Relaxed structures from a DFT study of Cd on Al's site in AlN (P63mc)

They can include metastable forms and reference structures, such as a clean host or a free molecule. Learned potentials proposed many of the starting structures, and made any amorphous part.

A periodic cell (Al149CdN150, charge +1, net moment 2 μB), relaxed in r2SCAN:
300
Lattice="15.5355 0 0 -7.7677 13.4541 0 0 0 14.9367" pbc="T T T"
Al 0.003 1.796 0
Al 3.104 1.798 0.001
Al 6.202 1.806 0
Al 12.453 1.846 0.008
Al 9.283 1.864 0.006
Al -1.542 4.498 0.004
Al 1.555 4.481 0.001
Al 4.655 4.482 0
Al 7.753 4.503 0.003
Al -3.108 7.179 0
Al 0 7.158 0.004
Al 3.111 7.159 0
Al 6.223 7.154 0.003
Al 1.547 9.795 0.019
Al 4.702 9.799 0.006
Al -4.659 9.865 0
Al -1.56 9.863 0.001
Al -6.197 12.562 0.004
Al -3.123 12.566 0.004
Al -0.065 12.588 0.019
Al 6.271 12.554 0.008
N -0.003 1.793 1.901
N 3.105 1.795 1.9
N 6.213 1.795 1.901
N 9.315 1.805 1.906
N 12.428 1.8 1.905
N -1.55 4.488 1.902
N 1.553 4.484 1.9
N 4.657 4.483 1.9
N 7.762 4.489 1.903
N 10.874 4.487 1.9
N -3.105 7.177 1.9
N 0.001 7.174 1.901
N 3.107 7.175 1.901
N 6.214 7.169 1.903
N 9.321 7.176 1.9
N -4.658 9.868 1.9
N -1.55 9.869 1.901
N 1.555 9.862 1.907
N 4.667 9.856 1.906
N 7.769 9.865 1.9
N -6.21 12.559 1.902
N -3.108 12.56 1.901
N -0.003 12.561 1.907
N 6.219 12.555 1.906
N 3.107 12.558 2.153
Al 1.554 0.899 2.492
Al 4.657 0.9 2.493
Al 7.763 0.906 2.502
Al 13.984 0.899 2.498
Al 10.87 0.96 2.531
Al 0.001 3.588 2.492
Al 3.105 3.587 2.492
Al 6.21 3.591 2.493
Al 9.316 3.605 2.496
Al 12.431 3.602 2.495
Al -1.555 6.28 2.494
Al 1.554 6.275 2.493
Al 4.661 6.274 2.493
Al 7.769 6.28 2.494
Al 10.875 6.283 2.49
Al -3.108 8.969 2.491
Al -0.008 8.96 2.499
Al 3.112 8.961 2.502
Al 6.226 8.957 2.496
Al 9.325 8.968 2.49
Al 1.503 11.632 2.537
Al 4.713 11.625 2.531
Al -4.66 11.659 2.494
Al -1.566 11.659 2.499
Al 7.781 11.656 2.495
N 1.552 0.897 4.391
N 4.659 0.897 4.39
N 7.767 0.898 4.398
N 10.873 0.908 4.421
N 13.98 0.897 4.396
N -0.001 3.588 4.391
N 3.106 3.587 4.39
N 6.213 3.588 4.391
N 9.32 3.591 4.394
N 12.429 3.59 4.393
N -1.554 6.28 4.391
N 1.553 6.278 4.39
N 4.66 6.278 4.391
N 7.769 6.28 4.392
N 10.876 6.28 4.389
N -3.106 8.971 4.389
N 0 8.969 4.394
N 3.107 8.969 4.398
N 6.216 8.967 4.394
N 9.323 8.97 4.389
N -4.66 11.66 4.391
N -1.555 11.661 4.394
N 1.543 11.655 4.423
N 4.669 11.654 4.421
N 7.769 11.66 4.393
Al 0.003 1.796 4.982
Al 3.105 1.795 4.981
Al 6.208 1.798 4.982
Al 9.31 1.805 4.996
Al 12.438 1.804 4.995
Al -1.552 4.487 4.982
Al 1.553 4.483 4.981
Al 4.658 4.484 4.981
Al 7.764 4.488 4.982
Al 10.875 4.49 4.982
Al -3.108 7.177 4.981
Al -0.001 7.172 4.983
Al 3.107 7.169 4.982
Al 6.215 7.171 4.982
Al 9.322 7.177 4.98
Al -4.66 9.866 4.981
Al -1.556 9.865 4.984
Al 1.552 9.853 4.998
Al 4.664 9.852 4.996
Al 7.771 9.864 4.982
Al -6.211 12.558 4.982
Al -3.111 12.559 4.983
Al -0.013 12.563 4.998
Al 3.107 12.558 4.99
Al 6.227 12.562 4.995
N 0 1.794 6.88
N 3.105 1.794 6.879
N 6.211 1.795 6.879
N 9.319 1.796 6.89
N 12.428 1.796 6.89
N -1.554 4.485 6.88
N 1.552 4.484 6.879
N 4.659 4.484 6.879
N 7.765 4.485 6.879
N 10.875 4.487 6.879
N -3.107 7.176 6.879
N 0 7.175 6.88
N 3.106 7.173 6.879
N 6.213 7.174 6.879
N 9.321 7.176 6.879
N -4.661 9.867 6.879
N -1.555 9.866 6.88
N 1.553 9.865 6.892
N 4.661 9.864 6.89
N 7.769 9.866 6.879
N -6.214 12.558 6.88
N -3.108 12.558 6.88
N -0.002 12.558 6.892
N 3.107 12.558 6.888
N 6.215 12.557 6.89
Al 1.554 0.897 7.47
Al 4.657 0.898 7.469
Al 7.761 0.902 7.469
Al 10.874 0.899 7.475
Al 13.986 0.9 7.471
Al 0 3.588 7.47
Al 3.106 3.587 7.469
Al 6.212 3.59 7.469
Al 9.32 3.596 7.469
Al 12.428 3.594 7.47
Al -1.555 6.279 7.469
Al 1.553 6.276 7.469
Al 4.661 6.276 7.469
Al 7.768 6.279 7.468
Al 10.874 6.281 7.469
Al -3.109 8.969 7.47
Al -0.006 8.965 7.47
Al 3.108 8.962 7.469
Al 6.22 8.965 7.469
Al 9.323 8.969 7.469
Al -4.662 11.66 7.469
Al -1.56 11.658 7.47
Al 1.553 11.661 7.477
Al 4.661 11.659 7.475
Al 7.773 11.657 7.47
N 1.552 0.897 9.369
N 4.658 0.898 9.368
N 7.761 0.901 9.365
N 10.873 0.897 9.38
N 13.983 0.898 9.369
N -0.001 3.587 9.369
N 3.105 3.587 9.368
N 6.212 3.589 9.367
N 9.32 3.594 9.365
N 12.427 3.592 9.368
N -1.555 6.279 9.368
N 1.552 6.277 9.368
N 4.66 6.277 9.367
N 7.768 6.279 9.366
N 10.875 6.28 9.368
N -3.108 8.969 9.369
N -0.004 8.967 9.367
N 3.107 8.963 9.365
N 6.219 8.966 9.365
N 9.322 8.969 9.368
N -4.662 11.66 9.368
N -1.559 11.659 9.367
N 1.554 11.661 9.383
N 4.66 11.659 9.38
N 7.77 11.658 9.368
Al 9.311 1.804 9.944
Al 12.433 1.801 9.948
Al 1.553 9.854 9.941
Al 4.664 9.853 9.944
Al -0.011 12.563 9.941
Al 6.222 12.558 9.948
Al 0.002 1.796 9.959
Al 3.105 1.795 9.957
Al 6.207 1.798 9.957
Al -1.553 4.487 9.956
Al 1.553 4.483 9.957
Al 4.658 4.484 9.957
Al 7.764 4.488 9.955
Al 10.873 4.489 9.957
Al -3.108 7.176 9.957
Al -0.001 7.171 9.955
Al 3.107 7.168 9.957
Al 6.215 7.171 9.955
Al 9.321 7.176 9.957
Al -4.661 9.866 9.957
Al -1.557 9.865 9.956
Al 7.77 9.863 9.957
Al -6.213 12.558 9.956
Al -3.112 12.559 9.955
Al 3.11 12.559 9.962
N 9.301 1.808 11.838
N 12.438 1.804 11.846
N 1.554 9.849 11.84
N 4.662 9.842 11.838
N -0.015 12.567 11.84
N 6.228 12.561 11.846
N -0.001 1.794 11.861
N 3.104 1.794 11.858
N 6.207 1.797 11.858
N -1.551 4.488 11.855
N 1.552 4.483 11.858
N 4.657 4.483 11.856
N 7.761 4.489 11.852
N 10.873 4.487 11.858
N -3.107 7.177 11.857
N 0 7.172 11.855
N 3.106 7.169 11.858
N 6.214 7.168 11.852
N 9.321 7.176 11.857
N -4.66 9.867 11.857
N -1.552 9.868 11.858
N 7.768 9.864 11.858
N -6.211 12.558 11.855
N -3.111 12.56 11.855
N 3.111 12.56 11.896
Al 1.553 0.897 12.446
Al 4.655 0.899 12.445
Al 7.76 0.906 12.438
Al 10.864 0.943 12.406
Al 13.983 0.898 12.443
Al -0.001 3.589 12.446
Al 3.105 3.587 12.445
Al 6.21 3.592 12.444
Al 9.312 3.602 12.444
Al 12.43 3.599 12.443
Al -1.555 6.28 12.443
Al 1.552 6.274 12.445
Al 4.662 6.274 12.444
Al 7.767 6.279 12.444
Al 10.874 6.282 12.446
Al -3.109 8.969 12.445
Al -0.005 8.961 12.436
Al 3.111 8.959 12.438
Al 6.221 8.955 12.444
Al 9.324 8.968 12.446
Al 1.526 11.645 12.372
Al 4.694 11.629 12.406
Al -4.661 11.659 12.443
Al -1.563 11.661 12.437
Al 7.778 11.657 12.443
N 1.553 0.897 14.348
N 4.657 0.9 14.348
N 7.764 0.907 14.347
N 10.853 1.151 14.279
N 0 3.588 14.348
N 3.105 3.587 14.346
N 6.209 3.592 14.347
N 9.298 3.635 14.344
N 12.441 3.624 14.345
N -1.553 6.284 14.344
N 1.554 6.275 14.348
N 4.662 6.273 14.347
N 7.77 6.281 14.344
N 10.877 6.288 14.346
N -0.013 8.95 14.342
N 6.243 8.926 14.344
N -3.106 8.971 14.346
N 3.114 8.962 14.347
N 9.33 8.968 14.346
N 1.334 11.534 14.268
N 4.869 11.515 14.279
N -4.656 11.658 14.344
N -1.577 11.659 14.342
N 7.805 11.653 14.345
N 13.975 0.893 14.352
Al 10.87 4.499 14.934
Al 9.322 7.176 14.935
Al 7.777 9.855 14.934
Cd 3.153 12.585 14.885

A periodic cell (Al149CdN150, net moment 1 μB), relaxed in r2SCAN:
300
Lattice="15.5355 0 0 -7.7677 13.4541 0 0 0 14.9367" pbc="T T T"
Al 0.003 1.797 -0.001
Al 3.106 1.798 0.001
Al 6.208 1.797 -0.001
Al -1.543 4.498 0.003
Al 1.555 4.483 0.001
Al 4.656 4.483 0.001
Al 7.755 4.498 0.003
Al -3.108 7.176 -0.001
Al -0.007 7.159 0.003
Al 3.106 7.171 -0.001
Al 6.219 7.159 0.003
Al 9.32 7.176 -0.001
Al -4.662 9.867 -0.001
Al -6.198 12.561 0.003
Al -3.126 12.561 0.003
N 0 1.795 1.902
N 3.106 1.796 1.902
N 6.212 1.795 1.902
N 9.314 1.803 1.906
N 12.432 1.803 1.906
N -1.549 4.488 1.905
N 1.554 4.484 1.902
N 4.657 4.484 1.902
N 7.761 4.488 1.905
N 10.873 4.486 1.901
N -3.108 7.175 1.901
N -0.001 7.169 1.905
N 3.106 7.174 1.902
N 6.213 7.169 1.905
N 9.319 7.175 1.901
N -4.662 9.868 1.901
N -1.556 9.866 1.901
N 1.547 9.857 1.906
N 4.664 9.857 1.906
N 7.767 9.866 1.901
N -6.21 12.561 1.905
N -3.114 12.561 1.905
N -0.012 12.558 1.906
N 6.223 12.558 1.906
N 3.106 12.557 2.172
Al 1.554 0.899 2.491
Al 4.657 0.899 2.491
Al 7.763 0.899 2.492
Al 13.983 0.899 2.492
Al 10.873 0.959 2.522
Al 0.001 3.589 2.491
Al 3.106 3.588 2.491
Al 6.21 3.589 2.491
Al 9.315 3.6 2.492
Al 12.432 3.6 2.492
Al -1.556 6.279 2.493
Al 1.553 6.276 2.491
Al 4.659 6.276 2.491
Al 7.767 6.279 2.493
Al 10.873 6.281 2.488
Al -3.11 8.969 2.488
Al -0.009 8.96 2.492
Al 3.106 8.966 2.492
Al 6.22 8.96 2.492
Al 9.321 8.969 2.488
Al 1.499 11.63 2.521
Al 4.712 11.63 2.521
Al -4.662 11.66 2.493
Al -1.567 11.659 2.492
Al 7.779 11.659 2.492
N 1.553 0.898 4.391
N 4.658 0.898 4.391
N 7.766 0.898 4.394
N 10.873 0.911 4.416
N 13.981 0.898 4.394
N -0.001 3.589 4.391
N 3.106 3.588 4.391
N 6.212 3.589 4.391
N 9.319 3.591 4.392
N 12.428 3.591 4.392
N -1.556 6.279 4.392
N 1.552 6.278 4.391
N 4.659 6.278 4.391
N 7.767 6.279 4.392
N 10.873 6.28 4.389
N -3.109 8.969 4.389
N -0.003 8.967 4.392
N 3.106 8.969 4.394
N 6.215 8.967 4.392
N 9.321 8.969 4.389
N -4.662 11.659 4.392
N -1.558 11.66 4.392
N 1.54 11.654 4.416
N 4.671 11.654 4.416
N 7.77 11.66 4.392
Al 0.002 1.796 4.98
Al 3.106 1.795 4.981
Al 6.209 1.796 4.98
Al 9.31 1.802 4.991
Al 12.436 1.802 4.991
Al -1.553 4.487 4.981
Al 1.553 4.485 4.981
Al 4.659 4.485 4.981
Al 7.764 4.487 4.981
Al 10.873 4.488 4.98
Al -3.109 7.176 4.98
Al -0.002 7.173 4.981
Al 3.106 7.172 4.98
Al 6.214 7.173 4.981
Al 9.321 7.176 4.98
Al -4.662 9.865 4.98
Al -1.558 9.865 4.98
Al 1.55 9.854 4.991
Al 4.662 9.854 4.991
Al 7.769 9.865 4.98
Al -6.213 12.558 4.981
Al -3.111 12.558 4.981
Al -0.013 12.561 4.991
Al 3.106 12.557 4.979
Al 6.225 12.561 4.991
N 0 1.795 6.878
N 3.106 1.795 6.879
N 6.211 1.795 6.878
N 9.319 1.796 6.886
N 12.428 1.796 6.886
N -1.554 4.485 6.879
N 1.553 4.485 6.879
N 4.659 4.485 6.879
N 7.765 4.485 6.879
N 10.873 4.487 6.878
N -3.109 7.176 6.879
N -0.001 7.175 6.879
N 3.106 7.174 6.878
N 6.213 7.175 6.879
N 9.32 7.176 6.879
N -4.662 9.866 6.879
N -1.556 9.866 6.878
N 1.551 9.865 6.886
N 4.66 9.865 6.886
N 7.768 9.866 6.878
N -6.215 12.558 6.879
N -3.109 12.558 6.879
N -0.003 12.558 6.886
N 3.106 12.557 6.88
N 6.215 12.558 6.886
Al 1.553 0.898 7.469
Al 4.658 0.898 7.469
Al 7.762 0.9 7.469
Al 10.873 0.896 7.473
Al 13.985 0.9 7.469
Al -0.001 3.589 7.469
Al 3.106 3.588 7.47
Al 6.212 3.589 7.469
Al 9.32 3.593 7.47
Al 12.427 3.593 7.47
Al -1.555 6.279 7.469
Al 1.552 6.278 7.469
Al 4.659 6.278 7.469
Al 7.767 6.279 7.469
Al 10.873 6.28 7.47
Al -3.109 8.969 7.47
Al -0.005 8.967 7.47
Al 3.106 8.965 7.469
Al 6.217 8.967 7.47
Al 9.321 8.969 7.47
Al -4.662 11.66 7.469
Al -1.559 11.658 7.47
Al 1.553 11.661 7.473
Al 4.658 11.661 7.473
Al 7.77 11.658 7.47
N 1.553 0.898 9.368
N 4.659 0.898 9.367
N 7.762 0.899 9.363
N 10.873 0.895 9.375
N 13.984 0.899 9.364
N -0.001 3.588 9.368
N 3.106 3.588 9.368
N 6.212 3.588 9.368
N 9.32 3.592 9.365
N 12.427 3.592 9.365
N -1.556 6.279 9.367
N 1.552 6.278 9.367
N 4.659 6.278 9.368
N 7.767 6.279 9.367
N 10.873 6.279 9.369
N -3.109 8.969 9.369
N -0.005 8.968 9.365
N 3.106 8.965 9.363
N 6.217 8.968 9.365
N 9.32 8.969 9.369
N -4.662 11.66 9.367
N -1.559 11.658 9.365
N 1.554 11.661 9.375
N 4.658 11.661 9.375
N 7.77 11.658 9.365
Al 0.001 1.795 9.96
Al 3.106 1.794 9.959
Al 6.21 1.795 9.96
Al 9.314 1.799 9.95
Al 12.432 1.799 9.95
Al -1.554 4.486 9.957
Al 1.552 4.485 9.959
Al 4.659 4.485 9.959
Al 7.765 4.486 9.957
Al 10.873 4.486 9.96
Al -3.108 7.176 9.959
Al -0.002 7.174 9.957
Al 3.106 7.173 9.96
Al 6.213 7.174 9.957
Al 9.32 7.176 9.959
Al -4.662 9.867 9.959
Al -1.556 9.866 9.96
Al 1.551 9.86 9.95
Al 4.66 9.86 9.95
Al 7.767 9.866 9.96
Al -6.214 12.558 9.957
Al -3.11 12.558 9.957
Al -0.008 12.56 9.95
Al 3.106 12.557 9.976
Al 6.219 12.56 9.95
N 9.305 1.805 11.841
N 12.442 1.805 11.841
N 1.55 9.848 11.841
N 4.661 9.848 11.841
N -0.018 12.565 11.841
N 6.229 12.565 11.841
N 0.003 1.796 11.859
N 3.106 1.795 11.857
N 6.209 1.796 11.859
N -1.551 4.488 11.854
N 1.553 4.484 11.857
N 4.658 4.484 11.857
N 7.762 4.488 11.854
N 10.873 4.485 11.86
N -3.108 7.176 11.858
N -0.002 7.171 11.854
N 3.106 7.171 11.859
N 6.213 7.171 11.854
N 9.32 7.176 11.858
N -4.662 9.867 11.858
N -1.555 9.866 11.86
N 7.767 9.866 11.86
N -6.211 12.56 11.854
N -3.113 12.56 11.854
N 3.106 12.557 11.895
Al 1.554 0.897 12.447
Al 4.657 0.897 12.447
Al 7.764 0.899 12.444
Al 10.873 0.937 12.43
Al 13.983 0.899 12.444
Al 0 3.59 12.447
Al 3.106 3.588 12.447
Al 6.212 3.59 12.447
Al 9.314 3.595 12.45
Al 12.432 3.595 12.45
Al -1.554 6.279 12.447
Al 1.551 6.277 12.447
Al 4.66 6.277 12.447
Al 7.766 6.279 12.447
Al 10.873 6.28 12.449
Al -3.109 8.969 12.449
Al -0.005 8.961 12.45
Al 3.106 8.967 12.444
Al 6.216 8.961 12.45
Al 9.321 8.969 12.449
Al 1.518 11.641 12.43
Al 4.693 11.641 12.43
Al -4.662 11.661 12.447
Al -1.564 11.662 12.45
Al 7.775 11.662 12.45
N 1.556 0.9 14.349
N 4.655 0.9 14.349
N 7.763 0.899 14.35
N 13.984 0.899 14.35
N 10.873 1.154 14.286
N 0.003 3.59 14.349
N 3.106 3.588 14.347
N 6.208 3.59 14.349
N 9.298 3.63 14.348
N 12.449 3.63 14.348
N -1.556 6.279 14.347
N 1.553 6.274 14.349
N 4.659 6.274 14.349
N 7.767 6.279 14.347
N 10.873 6.285 14.348
N -0.026 8.93 14.348
N 6.238 8.93 14.348
N -3.113 8.967 14.348
N 3.106 8.966 14.35
N 9.325 8.967 14.348
N 1.33 11.532 14.286
N 4.882 11.532 14.286
N -4.662 11.659 14.347
N -1.602 11.659 14.348
N 7.813 11.659 14.348
Al 9.3 1.843 14.935
Al 12.447 1.843 14.935
Al 10.873 4.491 14.932
Al 1.52 9.825 14.935
Al 4.691 9.825 14.935
Al -1.56 9.863 14.932
Al 7.772 9.863 14.932
Al -0.053 12.551 14.935
Cd 3.106 12.557 14.883
Al 6.265 12.551 14.935

A periodic cell (Al149CdN150, charge -1), relaxed in r2SCAN:
300
Lattice="15.5355 0 0 -7.7677 13.4541 0 0 0 14.9367" pbc="T T T"
Al -0.003 1.793 -0.001
Al 3.106 1.797 0.002
Al 6.215 1.793 -0.001
Al -1.546 4.495 0.004
Al 1.555 4.483 0.002
Al 4.657 4.483 0.002
Al 7.757 4.495 0.004
Al -3.108 7.175 0
Al -0.006 7.163 0.004
Al 3.106 7.178 -0.001
Al 6.217 7.163 0.004
Al 9.319 7.175 0
Al -4.662 9.868 0
Al -6.202 12.56 0.004
Al -3.122 12.56 0.004
Cd 3.106 12.558 0.027
N -0.002 1.794 1.903
N 3.106 1.796 1.903
N 6.213 1.794 1.903
N 9.32 1.799 1.907
N 12.427 1.799 1.907
N -1.55 4.488 1.906
N 1.554 4.484 1.903
N 4.658 4.484 1.903
N 7.762 4.488 1.906
N 10.873 4.486 1.901
N -3.108 7.175 1.902
N -0.002 7.17 1.906
N 3.106 7.176 1.903
N 6.213 7.17 1.906
N 9.319 7.175 1.902
N -4.662 9.867 1.902
N -1.556 9.866 1.901
N 1.548 9.864 1.907
N 4.664 9.864 1.907
N 7.768 9.866 1.901
N -6.211 12.56 1.906
N -3.113 12.56 1.906
N -0.006 12.555 1.907
N 6.218 12.555 1.907
N 3.106 12.557 2.212
Al 1.551 0.898 2.49
Al 4.66 0.898 2.49
Al 7.773 0.894 2.489
Al 10.873 0.914 2.538
Al 13.974 0.894 2.489
Al -0.001 3.587 2.49
Al 3.106 3.588 2.491
Al 6.212 3.587 2.49
Al 9.318 3.589 2.49
Al 12.429 3.589 2.49
Al -1.555 6.279 2.493
Al 1.553 6.279 2.49
Al 4.658 6.279 2.49
Al 7.766 6.279 2.493
Al 10.873 6.278 2.488
Al -3.108 8.97 2.488
Al -0.002 8.968 2.49
Al 3.106 8.977 2.489
Al 6.213 8.968 2.49
Al 9.32 8.97 2.488
Al -4.662 11.66 2.493
Al -1.557 11.661 2.49
Al 1.538 11.652 2.539
Al 4.674 11.652 2.539
Al 7.768 11.661 2.49
N 1.554 0.898 4.391
N 4.658 0.898 4.391
N 7.766 0.897 4.396
N 10.873 0.935 4.438
N 13.981 0.898 4.396
N 0 3.589 4.391
N 3.106 3.588 4.392
N 6.211 3.589 4.391
N 9.317 3.596 4.393
N 12.43 3.596 4.393
N -1.556 6.28 4.393
N 1.552 6.277 4.391
N 4.659 6.277 4.391
N 7.768 6.28 4.393
N 10.873 6.281 4.39
N -3.11 8.969 4.39
N -0.006 8.963 4.393
N 3.106 8.969 4.396
N 6.218 8.963 4.393
N 9.322 8.969 4.39
N 1.52 11.642 4.438
N 4.692 11.642 4.438
N -4.662 11.659 4.393
N -1.563 11.66 4.393
N 7.775 11.66 4.392
Al 3.106 12.557 4.933
Al -0.001 1.794 4.978
Al 3.106 1.795 4.98
Al 6.212 1.794 4.978
Al 9.315 1.804 4.993
Al 12.432 1.804 4.993
Al -1.553 4.487 4.979
Al 1.553 4.485 4.98
Al 4.659 4.485 4.98
Al 7.765 4.487 4.979
Al 10.873 4.486 4.978
Al -3.109 7.176 4.979
Al -0.002 7.173 4.979
Al 3.106 7.175 4.978
Al 6.214 7.173 4.979
Al 9.321 7.176 4.979
Al -4.662 9.866 4.979
Al -1.556 9.866 4.978
Al 1.546 9.857 4.993
Al 4.665 9.857 4.993
Al 7.768 9.866 4.978
Al -6.213 12.558 4.979
Al -3.111 12.558 4.979
Al -0.013 12.557 4.993
Al 6.224 12.557 4.993
N 0.004 1.797 6.877
N 3.106 1.795 6.88
N 6.208 1.797 6.877
N 9.313 1.8 6.889
N 12.434 1.8 6.889
N -1.553 4.487 6.879
N 1.553 4.484 6.88
N 4.658 4.484 6.88
N 7.764 4.487 6.879
N 10.873 4.488 6.877
N -3.109 7.176 6.88
N -0.002 7.173 6.879
N 3.106 7.17 6.877
N 6.213 7.173 6.879
N 9.32 7.176 6.88
N -4.662 9.866 6.88
N -1.557 9.865 6.877
N 1.55 9.857 6.889
N 4.661 9.857 6.889
N 7.769 9.865 6.877
N -6.213 12.559 6.879
N -3.111 12.558 6.879
N -0.01 12.56 6.889
N 3.106 12.557 6.86
N 6.222 12.56 6.889
Al 1.553 0.898 7.469
Al 4.659 0.898 7.469
Al 7.761 0.9 7.468
Al 10.873 0.893 7.456
Al 13.986 0.9 7.468
Al -0.001 3.588 7.469
Al 3.106 3.588 7.47
Al 6.212 3.588 7.469
Al 9.319 3.592 7.469
Al 12.428 3.592 7.47
Al -1.555 6.279 7.469
Al 1.552 6.278 7.469
Al 4.659 6.278 7.469
Al 7.766 6.279 7.469
Al 10.873 6.279 7.471
Al -3.109 8.97 7.471
Al -0.005 8.967 7.47
Al 3.106 8.963 7.468
Al 6.216 8.967 7.469
Al 9.32 8.97 7.471
Al -4.662 11.66 7.469
Al -1.559 11.659 7.47
Al 1.556 11.663 7.456
Al 4.655 11.663 7.455
Al 7.77 11.659 7.47
N 1.553 0.898 9.368
N 4.658 0.898 9.368
N 7.759 0.901 9.358
N 10.873 0.897 9.358
N 13.988 0.901 9.358
N 0 3.589 9.368
N 3.106 3.588 9.369
N 6.212 3.589 9.368
N 9.32 3.595 9.364
N 12.427 3.596 9.364
N -1.556 6.279 9.368
N 1.552 6.278 9.368
N 4.659 6.277 9.368
N 7.767 6.279 9.368
N 10.873 6.28 9.37
N -3.11 8.969 9.37
N -0.008 8.966 9.364
N 3.106 8.961 9.358
N 6.219 8.966 9.364
N 9.321 8.969 9.37
N -4.662 11.66 9.368
N -1.561 11.657 9.364
N 1.552 11.66 9.358
N 4.659 11.66 9.358
N 7.773 11.657 9.364
Al 9.316 1.796 9.943
Al 12.431 1.796 9.943
Al 1.552 9.862 9.943
Al 4.659 9.862 9.943
Al -0.005 12.56 9.943
Al 6.216 12.56 9.943
Al -0.001 1.794 9.96
Al 3.106 1.794 9.96
Al 6.212 1.794 9.96
Al -1.555 4.485 9.959
Al 1.552 4.485 9.96
Al 4.66 4.485 9.96
Al 7.766 4.485 9.959
Al 10.873 4.485 9.961
Al -3.108 7.176 9.961
Al -0.002 7.175 9.959
Al 3.106 7.175 9.96
Al 6.213 7.175 9.959
Al 9.32 7.176 9.961
Al -4.662 9.867 9.961
Al -1.555 9.867 9.961
Al 7.766 9.867 9.961
Al -6.215 12.557 9.959
Al -3.109 12.557 9.959
Al 3.106 12.557 9.962
N 9.303 1.804 11.828
N 12.443 1.804 11.828
N 1.551 9.847 11.828
N 4.66 9.847 11.828
N -0.019 12.566 11.828
N 6.23 12.566 11.828
N 0.003 1.797 11.858
N 3.106 1.795 11.859
N 6.208 1.797 11.858
N -1.551 4.488 11.855
N 1.553 4.484 11.859
N 4.658 4.484 11.859
N 7.763 4.488 11.855
N 10.873 4.485 11.86
N -3.108 7.176 11.86
N -0.002 7.171 11.855
N 3.106 7.17 11.858
N 6.213 7.171 11.855
N 9.32 7.176 11.859
N -4.662 9.867 11.86
N -1.555 9.867 11.86
N 7.766 9.867 11.86
N -6.211 12.559 11.855
N -3.113 12.559 11.855
N 3.106 12.557 11.863
Al 1.552 0.897 12.449
Al 4.659 0.897 12.449
Al 7.77 0.895 12.441
Al 10.873 0.926 12.43
Al 13.977 0.895 12.441
Al -0.002 3.588 12.449
Al 3.106 3.588 12.448
Al 6.213 3.588 12.449
Al -1.554 6.278 12.45
Al 1.552 6.279 12.449
Al 4.659 6.279 12.449
Al 7.765 6.278 12.45
Al 3.106 8.973 12.441
Al 1.527 11.646 12.43
Al 4.685 11.646 12.43
Al -4.662 11.662 12.45
Al 9.316 3.586 12.451
Al 12.431 3.586 12.451
Al 10.873 6.278 12.451
Al -3.107 8.97 12.451
Al 0.002 8.967 12.451
Al 6.209 8.967 12.451
Al 9.319 8.97 12.451
Al -1.555 11.665 12.451
Al 7.767 11.665 12.451
N 7.764 0.899 14.346
N 13.983 0.899 14.346
N 10.873 1.15 14.259
N 3.106 3.588 14.348
N 9.297 3.627 14.348
N 12.45 3.627 14.348
N -1.555 6.279 14.349
N 7.766 6.279 14.349
N 10.873 6.284 14.35
N -0.024 8.93 14.348
N 6.235 8.93 14.348
N -3.113 8.967 14.35
N 3.106 8.966 14.346
N 9.324 8.967 14.35
N 1.334 11.534 14.259
N 4.878 11.534 14.259
N -4.662 11.66 14.349
N -1.6 11.661 14.348
N 7.812 11.661 14.348
N 1.556 0.901 14.35
N 4.655 0.901 14.35
N 0.004 3.59 14.35
N 6.208 3.59 14.35
N 1.553 6.274 14.35
N 4.658 6.274 14.35
Al 9.316 1.828 14.932
Al 12.431 1.828 14.932
Al 10.873 4.485 14.932
Al 1.525 9.846 14.932
Al 4.687 9.846 14.932
Al -1.555 9.866 14.932
Al 7.767 9.866 14.932
Al -0.033 12.544 14.932
Al 6.244 12.544 14.932
